Relaxed structures from a DFT study of AlBrI2 adsorbed on Al-terminated Al3Ta(110)

They can include metastable forms and reference structures, such as a clean host or a free molecule. Learned potentials proposed many of the starting structures, and made any amorphous part.

A slab (Al67BrI2Ta18), relaxed in rev-vdW-DF2 with the first 48 atoms held:
88
Lattice="10.8783 0 0 -2.7196 12.8247 0 0 0 25" pbc="T T F"
Al 1.36 2.138 6
Al 4.079 2.138 6
Al 6.799 2.138 6
Al 9.518 2.138 6
Al -1.36 6.412 6
Al 1.36 6.412 6
Al 4.079 6.412 6
Al 6.799 6.412 6
Al -1.36 10.687 6
Al 1.36 10.687 6
Al 4.079 10.687 6
Al 6.799 10.687 6
Al 0 0 7.36
Ta 2.72 0 7.36
Al 5.439 0 7.36
Ta 8.159 0 7.36
Ta 0 4.275 7.36
Al 2.72 4.275 7.36
Ta 5.439 4.275 7.36
Al 8.159 4.275 7.36
Al 0 8.55 7.36
Ta 2.72 8.55 7.36
Al 5.439 8.55 7.36
Ta 8.159 8.55 7.36
Al 1.36 2.138 8.72
Al 4.079 2.138 8.72
Al 6.799 2.138 8.72
Al 9.518 2.138 8.72
Al -1.36 6.412 8.72
Al 1.36 6.412 8.72
Al 4.079 6.412 8.72
Al 6.799 6.412 8.72
Al -1.36 10.687 8.72
Al 1.36 10.687 8.72
Al 4.079 10.687 8.72
Al 6.799 10.687 8.72
Ta 0 0 10.079
Al 2.72 0 10.079
Ta 5.439 0 10.079
Al 8.159 0 10.079
Al 0 4.275 10.079
Ta 2.72 4.275 10.079
Al 5.439 4.275 10.079
Ta 8.159 4.275 10.079
Ta 0 8.55 10.079
Al 2.72 8.55 10.079
Ta 5.439 8.55 10.079
Al 8.159 8.55 10.079
Al 1.361 2.136 11.415
Al 4.074 2.133 11.417
Al 6.8 2.135 11.418
Al 9.52 2.139 11.393
Al -1.359 6.409 11.411
Al 1.359 6.407 11.422
Al 4.079 6.415 11.398
Al 6.798 6.417 11.4
Al -1.358 10.685 11.42
Al 1.361 10.684 11.414
Al 4.081 10.688 11.411
Al 6.798 10.687 11.416
Ta -0.004 4.266 12.842
Ta 5.436 4.277 12.775
Ta 2.728 8.54 12.783
Ta 8.155 8.537 12.786
Ta 0.008 12.823 12.779
Ta 5.439 12.823 12.784
Al 2.725 4.279 12.999
Al 8.142 4.294 12.965
Al 0.001 8.54 13.05
Al 5.443 8.567 12.994
Al -2.714 12.819 13.001
Al 2.723 12.821 13.005
Al 9.473 2.106 14.019
Al 4.107 6.424 14.02
Al 6.778 6.416 14.035
Al 4.079 10.679 14.049
Al 1.4 2.076 14.1
Al 4.098 2.129 14.053
Al 6.787 2.14 14.062
Al 9.476 6.437 14.09
Al 1.408 6.452 14.122
Al -1.358 10.686 14.063
Al 1.359 10.684 14.052
Al 6.807 10.683 14.06
Al 0.016 4.322 15.527
Br 1.72 5.776 16.63
I 0.466 2.019 16.887
I 8.864 5.495 16.85

A slab (Al67BrI2Ta18), relaxed in rev-vdW-DF2 with the first 48 atoms held:
88
Lattice="10.8783 0 0 -2.7196 12.8247 0 0 0 25" pbc="T T F"
Al 1.36 2.138 6
Al 4.079 2.138 6
Al 6.799 2.138 6
Al 9.518 2.138 6
Al -1.36 6.412 6
Al 1.36 6.412 6
Al 4.079 6.412 6
Al 6.799 6.412 6
Al -1.36 10.687 6
Al 1.36 10.687 6
Al 4.079 10.687 6
Al 6.799 10.687 6
Al 0 0 7.36
Ta 2.72 0 7.36
Al 5.439 0 7.36
Ta 8.159 0 7.36
Ta 0 4.275 7.36
Al 2.72 4.275 7.36
Ta 5.439 4.275 7.36
Al 8.159 4.275 7.36
Al 0 8.55 7.36
Ta 2.72 8.55 7.36
Al 5.439 8.55 7.36
Ta 8.159 8.55 7.36
Al 1.36 2.138 8.72
Al 4.079 2.138 8.72
Al 6.799 2.138 8.72
Al 9.518 2.138 8.72
Al -1.36 6.412 8.72
Al 1.36 6.412 8.72
Al 4.079 6.412 8.72
Al 6.799 6.412 8.72
Al -1.36 10.687 8.72
Al 1.36 10.687 8.72
Al 4.079 10.687 8.72
Al 6.799 10.687 8.72
Ta 0 0 10.079
Al 2.72 0 10.079
Ta 5.439 0 10.079
Al 8.159 0 10.079
Al 0 4.275 10.079
Ta 2.72 4.275 10.079
Al 5.439 4.275 10.079
Ta 8.159 4.275 10.079
Ta 0 8.55 10.079
Al 2.72 8.55 10.079
Ta 5.439 8.55 10.079
Al 8.159 8.55 10.079
Al 1.36 2.134 11.41
Al 4.079 2.132 11.422
Al 6.799 2.141 11.398
Al 9.517 2.142 11.401
Al 1.362 6.41 11.42
Al 4.08 6.409 11.415
Al 6.8 6.413 11.411
Al 9.517 6.412 11.415
Al -1.359 10.689 11.393
Al 1.361 10.686 11.415
Al 4.075 10.683 11.417
Al 6.8 10.685 11.418
Ta 8.155 0.002 12.775
Ta -0.004 4.263 12.786
Ta 5.447 4.265 12.783
Ta 2.728 8.548 12.779
Ta 8.158 8.547 12.784
Ta -0.005 12.815 12.843
Al 5.444 0.004 13
Al 10.86 0.019 12.965
Al 2.721 4.266 13.049
Al 8.163 4.292 12.994
Al 0.005 8.545 13
Al 5.442 8.546 13.005
Al 6.827 2.149 14.019
Al 9.498 2.14 14.036
Al 6.798 6.404 14.05
Al -1.407 10.655 14.019
Al 1.316 2.163 14.086
Al 4.127 2.178 14.123
Al -1.353 6.408 14.059
Al 1.361 6.411 14.063
Al 4.078 6.409 14.053
Al 1.399 10.625 14.104
Al 4.097 10.679 14.052
Al 6.786 10.689 14.062
Al 2.724 0.046 15.528
Br 4.437 1.495 16.628
I 0.701 1.211 16.86
I 0.459 10.56 16.881

A slab (Al67BrI2Ta18), relaxed in rev-vdW-DF2 with the first 48 atoms held:
88
Lattice="10.8783 0 0 -2.7196 12.8247 0 0 0 25" pbc="T T F"
Al 1.36 2.138 6
Al 4.079 2.138 6
Al 6.799 2.138 6
Al 9.518 2.138 6
Al -1.36 6.412 6
Al 1.36 6.412 6
Al 4.079 6.412 6
Al 6.799 6.412 6
Al -1.36 10.687 6
Al 1.36 10.687 6
Al 4.079 10.687 6
Al 6.799 10.687 6
Al 0 0 7.36
Ta 2.72 0 7.36
Al 5.439 0 7.36
Ta 8.159 0 7.36
Ta 0 4.275 7.36
Al 2.72 4.275 7.36
Ta 5.439 4.275 7.36
Al 8.159 4.275 7.36
Al 0 8.55 7.36
Ta 2.72 8.55 7.36
Al 5.439 8.55 7.36
Ta 8.159 8.55 7.36
Al 1.36 2.138 8.72
Al 4.079 2.138 8.72
Al 6.799 2.138 8.72
Al 9.518 2.138 8.72
Al -1.36 6.412 8.72
Al 1.36 6.412 8.72
Al 4.079 6.412 8.72
Al 6.799 6.412 8.72
Al -1.36 10.687 8.72
Al 1.36 10.687 8.72
Al 4.079 10.687 8.72
Al 6.799 10.687 8.72
Ta 0 0 10.079
Al 2.72 0 10.079
Ta 5.439 0 10.079
Al 8.159 0 10.079
Al 0 4.275 10.079
Ta 2.72 4.275 10.079
Al 5.439 4.275 10.079
Ta 8.159 4.275 10.079
Ta 0 8.55 10.079
Al 2.72 8.55 10.079
Ta 5.439 8.55 10.079
Al 8.159 8.55 10.079
Al 1.362 2.137 11.414
Al 4.08 2.137 11.412
Al 6.798 2.14 11.414
Al 9.517 2.142 11.419
Al -1.359 6.419 11.417
Al 1.359 6.41 11.4
Al 4.077 6.407 11.403
Al 6.8 6.415 11.416
Al -1.359 10.69 11.421
Al 1.357 10.692 11.415
Al 4.081 10.688 11.418
Al 6.8 10.685 11.385
Ta 2.728 0.001 12.781
Ta 8.159 0.002 12.786
Ta 0.006 4.287 12.776
Ta 5.435 4.284 12.788
Ta 2.713 8.547 12.774
Ta 8.158 8.56 12.845
Al 0.003 0.005 13.004
Al 5.445 0.004 13.004
Al 2.72 4.261 12.999
Al 8.159 4.281 13.043
Al 5.42 8.526 12.966
Al 0.005 8.551 13.001
Al 4.078 2.138 14.049
Al 1.381 6.406 14.031
Al 4.057 6.41 14.039
Al 1.377 10.698 14.049
Al 6.745 10.709 13.993
Al 1.357 2.142 14.057
Al 6.8 2.145 14.055
Al 9.523 2.147 14.061
Al -1.325 6.361 14.108
Al 6.753 6.394 14.097
Al 4.063 10.681 14.061
Al -1.319 10.758 14.121
Al 8.231 8.53 15.533
Br -2.043 10.656 16.682
I -0.791 6.949 16.828
I 6.191 7.487 16.893

A slab (Al67BrI2Ta18), relaxed in rev-vdW-DF2 with the first 48 atoms held:
88
Lattice="10.8783 0 0 -2.7196 12.8247 0 0 0 25" pbc="T T F"
Al 1.36 2.138 6
Al 4.079 2.138 6
Al 6.799 2.138 6
Al 9.518 2.138 6
Al -1.36 6.412 6
Al 1.36 6.412 6
Al 4.079 6.412 6
Al 6.799 6.412 6
Al -1.36 10.687 6
Al 1.36 10.687 6
Al 4.079 10.687 6
Al 6.799 10.687 6
Al 0 0 7.36
Ta 2.72 0 7.36
Al 5.439 0 7.36
Ta 8.159 0 7.36
Ta 0 4.275 7.36
Al 2.72 4.275 7.36
Ta 5.439 4.275 7.36
Al 8.159 4.275 7.36
Al 0 8.55 7.36
Ta 2.72 8.55 7.36
Al 5.439 8.55 7.36
Ta 8.159 8.55 7.36
Al 1.36 2.138 8.72
Al 4.079 2.138 8.72
Al 6.799 2.138 8.72
Al 9.518 2.138 8.72
Al -1.36 6.412 8.72
Al 1.36 6.412 8.72
Al 4.079 6.412 8.72
Al 6.799 6.412 8.72
Al -1.36 10.687 8.72
Al 1.36 10.687 8.72
Al 4.079 10.687 8.72
Al 6.799 10.687 8.72
Ta 0 0 10.079
Al 2.72 0 10.079
Ta 5.439 0 10.079
Al 8.159 0 10.079
Al 0 4.275 10.079
Ta 2.72 4.275 10.079
Al 5.439 4.275 10.079
Ta 8.159 4.275 10.079
Ta 0 8.55 10.079
Al 2.72 8.55 10.079
Ta 5.439 8.55 10.079
Al 8.159 8.55 10.079
Al 1.359 2.135 11.414
Al 4.078 2.138 11.411
Al 6.796 2.138 11.415
Al 9.52 2.133 11.421
Al -1.36 6.414 11.392
Al 1.357 6.411 11.419
Al 4.082 6.408 11.416
Al 6.798 6.41 11.417
Al -1.361 10.684 11.411
Al 1.362 10.692 11.399
Al 4.08 10.69 11.399
Al 6.799 10.682 11.422
Ta 0 4.272 12.785
Ta 5.43 4.273 12.777
Ta 8.163 8.54 12.843
Ta 2.724 8.552 12.775
Ta 0.003 12.815 12.782
Ta 5.432 12.812 12.786
Al 5.436 0.018 12.995
Al 2.714 4.27 13.005
Al 8.154 4.27 13
Al 0.019 8.569 12.966
Al 5.434 8.552 13
Al 8.155 12.815 13.046
Al 4.078 2.136 14.049
Al -1.314 6.381 14.016
Al 1.378 10.691 14.036
Al 4.048 10.697 14.021
Al 1.358 2.129 14.054
Al 6.799 2.136 14.059
Al 9.514 2.131 14.064
Al 6.758 6.348 14.107
Al 1.374 6.415 14.062
Al 4.063 6.402 14.052
Al -1.314 10.713 14.086
Al 6.754 10.727 14.123
Al 8.152 8.596 15.529
Br 6.446 10.057 16.628
I 7.669 6.292 16.884
I -0.696 9.741 16.861

A slab (Al67BrI2Ta18), relaxed in rev-vdW-DF2 with the first 48 atoms held:
88
Lattice="10.8783 0 0 -2.7196 12.8247 0 0 0 25" pbc="T T F"
Al 1.36 2.138 6
Al 4.079 2.138 6
Al 6.799 2.138 6
Al 9.518 2.138 6
Al -1.36 6.412 6
Al 1.36 6.412 6
Al 4.079 6.412 6
Al 6.799 6.412 6
Al -1.36 10.687 6
Al 1.36 10.687 6
Al 4.079 10.687 6
Al 6.799 10.687 6
Al 0 0 7.36
Ta 2.72 0 7.36
Al 5.439 0 7.36
Ta 8.159 0 7.36
Ta 0 4.275 7.36
Al 2.72 4.275 7.36
Ta 5.439 4.275 7.36
Al 8.159 4.275 7.36
Al 0 8.55 7.36
Ta 2.72 8.55 7.36
Al 5.439 8.55 7.36
Ta 8.159 8.55 7.36
Al 1.36 2.138 8.72
Al 4.079 2.138 8.72
Al 6.799 2.138 8.72
Al 9.518 2.138 8.72
Al -1.36 6.412 8.72
Al 1.36 6.412 8.72
Al 4.079 6.412 8.72
Al 6.799 6.412 8.72
Al -1.36 10.687 8.72
Al 1.36 10.687 8.72
Al 4.079 10.687 8.72
Al 6.799 10.687 8.72
Ta 0 0 10.079
Al 2.72 0 10.079
Ta 5.439 0 10.079
Al 8.159 0 10.079
Al 0 4.275 10.079
Ta 2.72 4.275 10.079
Al 5.439 4.275 10.079
Ta 8.159 4.275 10.079
Ta 0 8.55 10.079
Al 2.72 8.55 10.079
Ta 5.439 8.55 10.079
Al 8.159 8.55 10.079
Al 1.361 2.144 11.417
Al 4.078 2.135 11.4
Al 6.796 2.132 11.403
Al 9.52 2.139 11.416
Al -1.359 6.41 11.385
Al 1.361 6.415 11.422
Al 4.076 6.417 11.415
Al 6.801 6.413 11.418
Al -1.361 10.692 11.42
Al 1.363 10.687 11.414
Al 4.08 10.687 11.412
Al 6.798 10.69 11.414
Ta 2.726 0.012 12.776
Ta 8.154 0.009 12.788
Ta 0 4.285 12.845
Ta 5.433 4.272 12.774
Ta 2.729 8.551 12.781
Ta 8.159 8.551 12.786
Al 0 0.005 13.043
Al 2.725 4.277 13
Al 8.14 4.25 12.966
Al 0.003 8.555 13.004
Al 5.445 8.554 13.004
Al 2.72 12.811 12.999
Al 4.101 2.131 14.031
Al 6.777 2.135 14.039
Al 4.097 6.423 14.049
Al 9.466 6.433 13.994
Al 4.078 10.688 14.049
Al 1.395 2.086 14.107
Al 9.473 2.119 14.099
Al 6.784 6.406 14.061
Al 1.401 6.483 14.12
Al -1.355 10.696 14.061
Al 1.357 10.691 14.057
Al 6.801 10.695 14.055
Al 0.073 4.254 15.532
Br 0.668 6.384 16.68
I 1.935 2.681 16.827
I 8.915 3.2 16.893
